Relaxed crystal structures

ThPt3Al2 (P6/mmm), relaxed in r2SCAN:
{"group": "P6/mmm", "cell": {"a": 5.555, "c": 4.018}, "sites": [["Th", "1a", 0, 0, 0], ["Pt", "3g", 0.5, 0, 0.5], ["Al", "2c", "1/3", "2/3", 0]]}

LuPt3Be2 (P6/mmm), relaxed in r2SCAN:
{"group": "P6/mmm", "cell": {"a": 5.397, "c": 3.475}, "sites": [["Lu", "1a", 0, 0, 0], ["Pt", "3g", 0.5, 0, 0.5], ["Be", "2c", "1/3", "2/3", 0]]}

NdPt3Be2 (P6/mmm), relaxed in r2SCAN:
{"group": "P6/mmm", "cell": {"a": 5.485, "c": 3.532}, "sites": [["Nd", "1a", 0, 0, 0], ["Pt", "3g", 0.5, 0, 0.5], ["Be", "2c", "1/3", "2/3", 0]]}

NdPt3Be2 (Pnma), relaxed in r2SCAN:
{"group": "Pnma", "cell": {"a": 12.317, "b": 5.526, "c": 5.839}, "sites": [["Nd", "4c", 0.3953, 0.25, 0.8592], ["Pt", "8d", 0.3917, 0.0002, 0.3628], ["Pt", "4c", 0.2079, 0.25, 0.2405], ["Be", "4c", 0.1626, 0.25, 0.5891], ["Be", "4c", 0.0344, 0.25, 0.146]]}

NdPt3Be2 (Cmmm), relaxed in r2SCAN:
{"group": "Cmmm", "cell": {"a": 5.019, "b": 9.856, "c": 3.88}, "sites": [["Nd", "2a", 0, 0, 0], ["Pt", "2c", 0.5, 0, 0.5], ["Pt", "4i", 0, 0.303, 0], ["Be", "4f", 0.25, 0.25, 0.5]]}
